Relaxed surfaces of NiB4O7 (F-43m)

Miller indices refer to the conventional cell with roughly a = 7.3 Å. A slab's termination, or an adsorbate's site, needn't be the most stable one. Unless it was free, the lattice is the bulk crystal's, which may come from another functional.

A (110) slab (16 B, 4 Ni and 28 O atoms), relaxed in r2SCAN+U with the first 18 atoms held:
48
Lattice="5.1613 0 0 0 7.2991 0 0 0 24.0856" pbc="T T F"
Ni 0 0 10.752
O 2.581 1.825 10.752
O 0 1.978 10.752
B 1.173 2.82 10.752
B 3.989 2.82 10.752
O 0 5.321 10.752
O 1.182 3.65 11.934
O 3.979 3.65 11.934
B 0 4.479 11.925
O 1.399 0 12.151
O 3.762 0 12.151
B 2.581 0.829 12.16
O 2.581 1.671 13.333
Ni 2.581 3.65 13.333
O 0 5.474 13.333
O 2.581 5.628 13.333
B 1.408 6.47 13.333
B 3.753 6.47 13.333
O 1.391 7.178 6.992
O 3.771 7.178 6.992
B 2.581 0.525 7.154
O 2.581 1.637 8.089
O 2.581 5.508 8.201
B 1.333 6.377 8.193
B 3.828 6.377 8.193
Ni 2.581 3.595 8.254
O 0 5.538 8.356
B 2.581 0.786 9.354
O 1.413 7.286 9.366
O 3.749 7.286 9.366
O 1.174 3.638 9.548
O 3.988 3.638 9.548
B 0 4.555 9.536
B 2.581 0.905 14.549
O 1.407 7.288 14.538
O 3.754 7.288 14.538
O 1.168 3.637 14.72
O 3.993 3.637 14.72
B 0 4.437 14.731
O 2.581 1.889 15.73
Ni 0 7.246 15.832
O 0 1.859 15.884
B 1.248 2.728 15.892
B 3.914 2.728 15.892
O 0 5.287 15.996
B 0 4.175 16.932
O 1.19 3.529 17.093
O 3.971 3.529 17.093

A (100) slab (32 B, 8 Ni and 56 O atoms), relaxed in r2SCAN+U:
96
Lattice="7.2991 0 0 0 7.2991 0 0 0 28.5783" pbc="T T F"
O 3.751 3.751 7.112
O 7.198 7.198 7.112
O 5.474 5.474 7.288
B 0.591 0.591 8.015
B 3.059 3.059 8.015
B 4.615 4.615 7.959
B 6.333 6.333 7.959
O 7.264 1.643 8.727
O 3.685 2.007 8.727
O 2.007 3.685 8.727
O 1.643 7.264 8.727
Ni 3.634 0.016 8.835
Ni 0.016 3.634 8.835
O 5.37 3.657 8.896
O 3.657 5.37 8.896
O 7.292 5.579 8.896
O 5.579 7.292 8.896
B 6.429 0.811 9.653
B 4.519 2.838 9.653
B 2.838 4.519 9.653
B 0.811 6.429 9.653
O 0.041 0.041 10.478
O 3.608 3.608 10.478
O 5.474 1.825 10.658
O 1.825 5.474 10.658
O 3.611 0.039 10.796
O 0.039 3.611 10.796
B 4.472 0.841 11.64
B 6.477 2.808 11.64
B 0.841 4.472 11.64
B 2.808 6.477 11.64
O 5.631 3.652 12.448
O 7.296 5.318 12.448
O 3.652 5.631 12.448
O 5.318 7.296 12.448
Ni 0 0 12.459
O 3.652 1.675 12.486
O 7.297 1.975 12.486
Ni 3.65 3.65 12.459
O 1.675 3.652 12.486
O 1.975 7.297 12.486
B 2.825 0.824 13.306
B 0.824 2.825 13.306
B 6.465 4.484 13.286
B 4.484 6.465 13.286
O 7.292 3.657 14.138
O 3.657 7.292 14.138
O 1.825 1.825 14.312
O 5.474 5.474 14.265
O 0.008 0.008 14.439
O 3.642 3.642 14.439
B 0.834 0.834 15.291
B 2.815 2.815 15.291
B 4.474 4.474 15.271
B 6.475 6.475 15.271
O 1.668 0.003 16.128
Ni 3.649 0 16.118
O 5.624 0.003 16.09
O 0.003 1.668 16.128
O 3.647 1.982 16.128
Ni 0 3.649 16.118
O 1.982 3.647 16.128
O 5.324 3.647 16.09
O 3.647 5.324 16.09
O 0.003 5.624 16.09
B 6.458 0.822 16.937
B 4.491 2.827 16.937
B 2.827 4.491 16.937
B 0.822 6.458 16.937
O 3.688 3.688 17.781
O 7.26 7.26 17.781
O 5.474 1.825 17.918
O 1.825 5.474 17.918
O 7.258 3.691 18.098
O 3.691 7.258 18.098
B 4.461 0.87 18.924
B 6.488 2.78 18.924
B 0.87 4.461 18.924
B 2.78 6.488 18.924
O 1.929 0.007 19.68
O 3.642 1.72 19.68
O 0.007 1.929 19.68
O 1.72 3.642 19.68
Ni 3.666 3.666 19.741
Ni 7.283 7.283 19.741
O 5.292 0.035 19.85
O 5.656 3.614 19.85
O 0.035 5.292 19.85
O 3.614 5.656 19.85
B 2.684 0.966 20.618
B 0.966 2.684 20.618
B 6.708 4.24 20.562
B 4.24 6.708 20.562
O 1.825 1.825 21.289
O 3.548 0.102 21.465
O 0.102 3.548 21.465

A (311) slab (40 B, 10 Ni and 70 O atoms), relaxed in r2SCAN+U with the first 46 atoms held:
120
Lattice="8.9396 0 0 -2.9799 9.8831 0 0 0 24.2299" pbc="T T F"
B 3.657 1.103 10.191
B 2.167 6.044 10.191
B 8.127 1.225 10.391
B 7.45 3.471 10.391
B 6.637 6.167 10.391
B 5.96 8.413 10.391
O 2.298 0.693 10.453
O 0.808 5.634 10.453
O 6.767 0.806 10.638
O 6.085 3.069 10.638
O 5.277 5.748 10.638
O 4.595 8.011 10.638
B 6.096 1.838 11.392
B 4.606 6.779 11.392
O -0.125 1.423 11.645
O -0.808 3.686 11.645
O -1.615 6.365 11.645
O -2.298 8.628 11.645
O 4.47 1.348 11.692
O 2.98 6.289 11.692
O 3.662 3.8 11.83
O 2.172 8.741 11.83
Ni 1.49 0.449 12.242
Ni 0 5.391 12.242
B 8.127 2.45 12.392
B 6.637 7.392 12.392
B 3.657 2.573 12.592
B 2.98 4.819 12.592
B 2.167 7.515 12.592
B 1.49 9.76 12.592
O 6.767 2.04 12.653
O 5.277 6.982 12.653
O 2.298 2.154 12.838
O 1.615 4.417 12.838
O 0.808 7.095 12.838
O 0.125 9.358 12.838
B 1.626 3.186 13.592
B 0.136 8.127 13.592
O 5.152 0.092 13.846
O 4.345 2.771 13.846
O 3.662 5.034 13.846
O 2.855 7.712 13.846
O 0 2.695 13.893
O -1.49 7.637 13.893
O 0.682 0.206 14.031
O -0.808 5.147 14.031
O 8.441 1.159 6.513
O 7.685 3.705 6.505
B 7.315 4.902 6.529
O 6.95 6.1 6.514
O 6.196 8.647 6.505
B 5.826 9.844 6.528
O 3.519 1.062 7.438
O 2.03 6.003 7.438
O 2.817 3.547 7.45
B 4.084 3.926 7.496
O 1.327 8.488 7.45
B 2.595 8.867 7.496
Ni -0.132 2.657 7.689
Ni -1.622 7.598 7.689
O 5.19 4.256 7.902
O 3.7 9.198 7.902
B 2.828 2.031 8.213
B 1.99 4.811 8.212
B 1.338 6.973 8.213
B 0.5 9.753 8.212
O 1.474 1.694 8.491
O 0.676 4.344 8.491
O -0.016 6.636 8.491
O -0.814 9.286 8.491
B 1.455 0.438 9.264
B -0.035 5.38 9.264
O 4.305 0.06 9.459
O 3.62 2.33 9.459
O 2.815 5.001 9.459
O 2.13 7.272 9.459
O 8.106 2.444 9.609
O 6.616 7.385 9.609
O 0.055 0.016 9.71
O -1.435 4.958 9.71
Ni 4.49 4.049 9.96
Ni 3 8.99 9.96
Ni 5.95 1.808 14.411
Ni 4.46 6.749 14.411
B 3.694 3.799 14.562
B 2.204 8.74 14.562
B -0.031 1.25 14.722
B -0.817 3.898 14.741
B -1.521 6.192 14.722
B -2.307 8.84 14.741
O 2.313 3.394 14.895
O 0.823 8.336 14.895
O 7.565 0.84 14.983
O 6.773 3.49 15.018
O 6.075 5.781 14.983
O 5.283 8.432 15.018
B 6.046 4.529 15.734
B 4.556 9.47 15.734
O 4.542 4.13 15.915
O 3.052 9.072 15.915
O 0.628 1.446 16.06
O -0.12 4.121 16.098
O -0.862 6.387 16.06
O -1.61 9.063 16.098
B 0.494 0.156 16.606
O 5.143 1.411 16.565
B -0.996 5.098 16.606
O 3.653 6.352 16.565
B 5.228 0.042 16.65
Ni 1.569 3.064 16.677
B 3.738 4.983 16.65
Ni 0.079 8.005 16.677
O 6.702 4.73 17.037
O 5.213 9.672 17.037
B 3.86 1.188 17.237
B 2.37 6.13 17.238
O 2.612 4.675 17.4
O 1.122 9.616 17.4
O 2.851 1.889 17.558
O 1.361 6.83 17.558
